Relaxed structures from a DFT study of CNH adsorbed on Pt(111)

They can include metastable forms and reference structures, such as a clean host or a free molecule. Learned potentials proposed many of the starting structures, and made any amorphous part.

A slab (CHNPt76), relaxed in rev-vdW-DF2 with the first 38 atoms held:
79
Lattice="12.1874 0 0 -6.0937 10.5546 0 0 0 25" pbc="T T F"
Pt 0 0 6
Pt 4.811 0.555 6
Pt 9.622 1.111 6
Pt 2.245 1.667 6
Pt 7.056 2.222 6
Pt -0.321 2.777 6
Pt 4.49 3.333 6
Pt 9.301 3.889 6
Pt 1.924 4.444 6
Pt 6.735 5 6
Pt -0.641 5.555 6
Pt 4.169 6.111 6
Pt -3.207 6.666 6
Pt 1.604 7.222 6
Pt 6.414 7.777 6
Pt -0.962 8.333 6
Pt 3.849 8.888 6
Pt -3.528 9.444 6
Pt 1.283 9.999 6
Pt 3.207 0.37 8.283
Pt 8.018 0.926 8.283
Pt 0.641 1.481 8.283
Pt 5.452 2.037 8.283
Pt 10.263 2.592 8.283
Pt 2.886 3.148 8.283
Pt 7.697 3.703 8.283
Pt 0.321 4.259 8.283
Pt 5.132 4.814 8.283
Pt -2.245 5.37 8.283
Pt 2.566 5.925 8.283
Pt 7.377 6.481 8.283
Pt 0 7.036 8.283
Pt 4.811 7.592 8.283
Pt -2.566 8.147 8.283
Pt 2.245 8.703 8.283
Pt -5.132 9.258 8.283
Pt -0.321 9.814 8.283
Pt 4.49 10.369 8.283
Pt 1.598 0.196 10.532
Pt 6.404 0.75 10.537
Pt 11.217 1.314 10.534
Pt 3.838 1.861 10.535
Pt 8.657 2.425 10.538
Pt 1.275 2.974 10.54
Pt 6.087 3.532 10.535
Pt 3.52 4.643 10.536
Pt 8.338 5.197 10.534
Pt 5.761 6.31 10.536
Pt -4.171 7.976 10.537
Pt 5.437 9.079 10.532
Pt 2.878 10.195 10.534
Pt -1.276 4.104 10.566
Pt 0.957 5.752 10.566
Pt -1.591 6.853 10.581
Pt 3.176 7.415 10.566
Pt 0.636 8.513 10.577
Pt -1.913 9.618 10.59
Pt 12.153 0.023 12.827
Pt 4.788 0.682 12.849
Pt 9.608 1.146 12.831
Pt 2.224 1.697 12.842
Pt 7.048 2.281 12.833
Pt -0.333 2.77 12.84
Pt 4.492 3.389 12.837
Pt 9.289 3.917 12.835
Pt 1.953 4.425 12.829
Pt 6.733 5.037 12.831
Pt 4.185 6.135 12.839
Pt -3.255 6.7 12.812
Pt 6.385 7.816 12.836
Pt 3.835 8.922 12.835
Pt -3.619 9.511 12.85
Pt 1.282 10.078 12.811
Pt -0.655 5.492 12.937
Pt 1.663 7.244 12.939
Pt -1.094 8.539 12.905
C 0.004 7.032 14.029
N -0.464 7.74 14.994
H -1.269 7.368 15.516

A slab (CHNPt76), relaxed in rev-vdW-DF2 with the first 38 atoms held:
79
Lattice="12.1874 0 0 -6.0937 10.5546 0 0 0 25" pbc="T T F"
Pt 0 0 6
Pt 4.811 0.555 6
Pt 9.622 1.111 6
Pt 2.245 1.667 6
Pt 7.056 2.222 6
Pt -0.321 2.777 6
Pt 4.49 3.333 6
Pt 9.301 3.889 6
Pt 1.924 4.444 6
Pt 6.735 5 6
Pt -0.641 5.555 6
Pt 4.169 6.111 6
Pt -3.207 6.666 6
Pt 1.604 7.222 6
Pt 6.414 7.777 6
Pt -0.962 8.333 6
Pt 3.849 8.888 6
Pt -3.528 9.444 6
Pt 1.283 9.999 6
Pt 3.207 0.37 8.283
Pt 8.018 0.926 8.283
Pt 0.641 1.481 8.283
Pt 5.452 2.037 8.283
Pt 10.263 2.592 8.283
Pt 2.886 3.148 8.283
Pt 7.697 3.703 8.283
Pt 0.321 4.259 8.283
Pt 5.132 4.814 8.283
Pt -2.245 5.37 8.283
Pt 2.566 5.925 8.283
Pt 7.377 6.481 8.283
Pt 0 7.036 8.283
Pt 4.811 7.592 8.283
Pt -2.566 8.147 8.283
Pt 2.245 8.703 8.283
Pt -5.132 9.258 8.283
Pt -0.321 9.814 8.283
Pt 4.49 10.369 8.283
Pt 1.607 0.183 10.536
Pt 6.416 0.733 10.534
Pt 11.227 1.294 10.542
Pt 3.851 1.849 10.541
Pt 8.661 2.405 10.54
Pt 1.285 2.966 10.535
Pt 6.094 3.517 10.539
Pt -1.275 4.073 10.535
Pt 3.53 4.628 10.542
Pt 8.341 5.184 10.539
Pt 5.771 6.297 10.534
Pt -1.599 6.849 10.543
Pt -4.165 7.961 10.54
Pt 5.452 9.068 10.535
Pt -1.915 9.624 10.535
Pt 2.888 10.182 10.542
Pt 0.975 5.758 10.583
Pt 3.189 7.403 10.586
Pt 0.66 8.496 10.59
Pt 0.017 0.009 12.834
Pt 4.816 0.566 12.837
Pt 9.632 1.124 12.837
Pt 2.252 1.662 12.835
Pt 7.061 2.241 12.835
Pt -0.316 2.781 12.835
Pt 4.5 3.334 12.837
Pt 9.3 3.894 12.832
Pt 1.937 4.407 12.828
Pt 6.751 5.003 12.834
Pt -0.665 5.536 12.826
Pt 4.216 6.1 12.827
Pt -3.206 6.675 12.836
Pt 6.428 7.784 12.836
Pt -0.995 8.357 12.83
Pt 3.888 8.922 12.825
Pt -3.529 9.457 12.834
Pt 1.284 10.052 12.83
Pt 1.608 7.235 13.003
C 1.635 7.173 14.862
N 1.625 7.199 16.038
H 1.787 6.859 16.97

A slab (CHNPt76), relaxed in rev-vdW-DF2 with the first 38 atoms held:
79
Lattice="12.1874 0 0 -6.0937 10.5546 0 0 0 25" pbc="T T F"
Pt 0 0 6
Pt 4.811 0.555 6
Pt 9.622 1.111 6
Pt 2.245 1.667 6
Pt 7.056 2.222 6
Pt -0.321 2.777 6
Pt 4.49 3.333 6
Pt 9.301 3.889 6
Pt 1.924 4.444 6
Pt 6.735 5 6
Pt -0.641 5.555 6
Pt 4.169 6.111 6
Pt -3.207 6.666 6
Pt 1.604 7.222 6
Pt 6.414 7.777 6
Pt -0.962 8.333 6
Pt 3.849 8.888 6
Pt -3.528 9.444 6
Pt 1.283 9.999 6
Pt 3.207 0.37 8.283
Pt 8.018 0.926 8.283
Pt 0.641 1.481 8.283
Pt 5.452 2.037 8.283
Pt 10.263 2.592 8.283
Pt 2.886 3.148 8.283
Pt 7.697 3.703 8.283
Pt 0.321 4.259 8.283
Pt 5.132 4.814 8.283
Pt -2.245 5.37 8.283
Pt 2.566 5.925 8.283
Pt 7.377 6.481 8.283
Pt 0 7.036 8.283
Pt 4.811 7.592 8.283
Pt -2.566 8.147 8.283
Pt 2.245 8.703 8.283
Pt -5.132 9.258 8.283
Pt -0.321 9.814 8.283
Pt 4.49 10.369 8.283
Pt 6.412 0.745 10.538
Pt 11.229 1.291 10.536
Pt 3.849 1.851 10.538
Pt 8.661 2.416 10.537
Pt 1.285 2.954 10.54
Pt 6.101 3.529 10.541
Pt -1.281 4.072 10.538
Pt 3.527 4.63 10.536
Pt 0.959 5.74 10.537
Pt 5.774 6.299 10.539
Pt 3.195 7.409 10.538
Pt 5.449 9.072 10.537
Pt 2.875 10.182 10.536
Pt 1.616 0.165 10.555
Pt 8.352 5.209 10.563
Pt -1.607 6.856 10.57
Pt -4.162 7.961 10.569
Pt 0.611 8.516 10.567
Pt -1.927 9.622 10.569
Pt 12.177 0.013 12.836
Pt 4.827 0.614 12.828
Pt 9.623 1.12 12.827
Pt 2.247 1.685 12.837
Pt 7.064 2.24 12.832
Pt -0.319 2.775 12.835
Pt 4.489 3.36 12.831
Pt 9.306 3.893 12.833
Pt 1.934 4.453 12.833
Pt 6.737 5.015 12.838
Pt -0.611 5.524 12.826
Pt 4.165 6.12 12.831
Pt 1.606 7.229 12.834
Pt 6.369 7.789 12.831
Pt 3.836 8.905 12.831
Pt 1.286 10.015 12.835
Pt -3.226 6.644 12.943
Pt -3.56 9.499 12.917
Pt -0.927 8.358 12.951
C -2.499 8.097 14.233
N -2.529 8.22 15.467
H -3.24 7.814 16.079

A slab (CHNPt76), relaxed in rev-vdW-DF2 with the first 38 atoms held:
79
Lattice="12.1874 0 0 -6.0937 10.5546 0 0 0 25" pbc="T T F"
Pt 0 0 6
Pt 4.811 0.555 6
Pt 9.622 1.111 6
Pt 2.245 1.667 6
Pt 7.056 2.222 6
Pt -0.321 2.777 6
Pt 4.49 3.333 6
Pt 9.301 3.889 6
Pt 1.924 4.444 6
Pt 6.735 5 6
Pt -0.641 5.555 6
Pt 4.169 6.111 6
Pt -3.207 6.666 6
Pt 1.604 7.222 6
Pt 6.414 7.777 6
Pt -0.962 8.333 6
Pt 3.849 8.888 6
Pt -3.528 9.444 6
Pt 1.283 9.999 6
Pt 3.207 0.37 8.283
Pt 8.018 0.926 8.283
Pt 0.641 1.481 8.283
Pt 5.452 2.037 8.283
Pt 10.263 2.592 8.283
Pt 2.886 3.148 8.283
Pt 7.697 3.703 8.283
Pt 0.321 4.259 8.283
Pt 5.132 4.814 8.283
Pt -2.245 5.37 8.283
Pt 2.566 5.925 8.283
Pt 7.377 6.481 8.283
Pt 0 7.036 8.283
Pt 4.811 7.592 8.283
Pt -2.566 8.147 8.283
Pt 2.245 8.703 8.283
Pt -5.132 9.258 8.283
Pt -0.321 9.814 8.283
Pt 4.49 10.369 8.283
Pt 6.401 0.742 10.54
Pt 8.662 2.402 10.541
Pt 6.09 3.511 10.536
Pt 3.53 4.627 10.536
Pt 8.356 5.171 10.538
Pt 0.964 5.738 10.537
Pt 5.781 6.29 10.537
Pt -1.597 6.839 10.538
Pt 3.211 7.407 10.541
Pt -4.162 7.957 10.539
Pt 0.639 8.519 10.537
Pt 5.459 9.073 10.534
Pt -1.928 9.628 10.54
Pt 2.889 10.186 10.539
Pt 1.607 0.193 10.562
Pt 11.234 1.301 10.563
Pt 3.814 1.849 10.581
Pt 1.282 2.957 10.567
Pt -1.259 4.044 10.577
Pt 4.809 0.565 12.839
Pt 9.611 1.108 12.836
Pt 7.065 2.228 12.832
Pt 4.516 3.349 12.834
Pt 9.317 3.888 12.842
Pt 1.957 4.512 12.817
Pt 6.755 5.003 12.829
Pt -0.635 5.576 12.836
Pt 4.19 6.122 12.831
Pt -3.195 6.659 12.836
Pt 1.605 7.248 12.831
Pt 6.428 7.766 12.832
Pt -0.96 8.347 12.833
Pt 3.847 8.892 12.835
Pt -3.517 9.428 12.833
Pt 1.28 10.006 12.83
Pt 6.076 10.497 12.827
Pt 2.269 1.683 12.984
Pt -0.319 2.798 12.978
C 0.924 2.077 14.414
N 0.937 1.986 15.635
H 0.182 2.258 16.266

A slab (CHNPt76), relaxed in rev-vdW-DF2 with the first 38 atoms held:
79
Lattice="12.1874 0 0 -6.0937 10.5546 0 0 0 25" pbc="T T F"
Pt 0 0 6
Pt 4.811 0.555 6
Pt 9.622 1.111 6
Pt 2.245 1.667 6
Pt 7.056 2.222 6
Pt -0.321 2.777 6
Pt 4.49 3.333 6
Pt 9.301 3.889 6
Pt 1.924 4.444 6
Pt 6.735 5 6
Pt -0.641 5.555 6
Pt 4.169 6.111 6
Pt -3.207 6.666 6
Pt 1.604 7.222 6
Pt 6.414 7.777 6
Pt -0.962 8.333 6
Pt 3.849 8.888 6
Pt -3.528 9.444 6
Pt 1.283 9.999 6
Pt 3.207 0.37 8.283
Pt 8.018 0.926 8.283
Pt 0.641 1.481 8.283
Pt 5.452 2.037 8.283
Pt 10.263 2.592 8.283
Pt 2.886 3.148 8.283
Pt 7.697 3.703 8.283
Pt 0.321 4.259 8.283
Pt 5.132 4.814 8.283
Pt -2.245 5.37 8.283
Pt 2.566 5.925 8.283
Pt 7.377 6.481 8.283
Pt 0 7.036 8.283
Pt 4.811 7.592 8.283
Pt -2.566 8.147 8.283
Pt 2.245 8.703 8.283
Pt -5.132 9.258 8.283
Pt -0.321 9.814 8.283
Pt 4.49 10.369 8.283
Pt 1.606 0.185 10.534
Pt 3.857 1.85 10.538
Pt 1.284 2.959 10.538
Pt 6.097 3.517 10.534
Pt -1.282 4.072 10.541
Pt 3.531 4.635 10.539
Pt 8.341 5.182 10.539
Pt 0.966 5.742 10.533
Pt 5.774 6.3 10.54
Pt -1.598 6.854 10.539
Pt -4.172 7.964 10.539
Pt -1.919 9.629 10.541
Pt 6.428 0.731 10.559
Pt 11.216 1.291 10.554
Pt 8.666 2.395 10.554
Pt 3.215 7.424 10.562
Pt 0.652 8.53 10.56
Pt 5.44 9.075 10.56
Pt 2.889 10.184 10.571
Pt 0.052 0.014 12.826
Pt 4.816 0.569 12.84
Pt 2.261 1.684 12.833
Pt 7.036 2.27 12.827
Pt -0.308 2.791 12.833
Pt 4.491 3.344 12.836
Pt 9.302 3.911 12.835
Pt 1.936 4.444 12.831
Pt 6.738 5.023 12.833
Pt -0.642 5.561 12.833
Pt 4.177 6.118 12.836
Pt -3.201 6.678 12.831
Pt 1.595 7.19 12.822
Pt 6.426 7.789 12.838
Pt -0.962 8.339 12.837
Pt -3.511 9.452 12.833
Pt 9.641 1.162 12.914
Pt 1.26 10.011 12.942
Pt 3.874 8.883 12.959
C 2.88 10.125 14.248
N 2.962 10.198 15.482
H 8.379 0.092 16.101
